Relaxed structures from a DFT study of the gas-phase reaction MoOF4 + SiF(OH)(OSiH3)2 → Mo(OSiF(OSiH3)2)(OH)F4; second reactant: a molecular model of a silanol beside a fluoride, surface modeled: silica

They can include metastable forms and fragments. Learned potentials proposed many of the starting structures.

A free molecule (5 F, 7 H, 1 Mo, 4 O and 3 Si atoms, singlet), relaxed in ωB97X-D3(BJ):
20
pbc="F F F"
Mo -1.349 -1.371 1.047
F -3.02 -1.998 1.475
F -1.445 -0.457 2.638
F -0.517 -2.77 1.932
F -1.478 -2.453 -0.434
O 0.448 -0.884 0.709
H 1.141 -1.454 1.071
O -1.735 0.095 0.079
Si -0.934 1.17 -0.923
F -2.069 2.052 -1.565
O 0.02 2.087 -0.035
Si 1.112 2.152 1.203
H 0.53 1.537 2.417
H 2.357 1.45 0.81
H 1.399 3.585 1.44
O -0.198 0.338 -2.066
Si 1.144 -0.578 -2.372
H 0.89 -1.984 -1.987
H 2.297 -0.035 -1.614
H 1.407 -0.485 -3.826
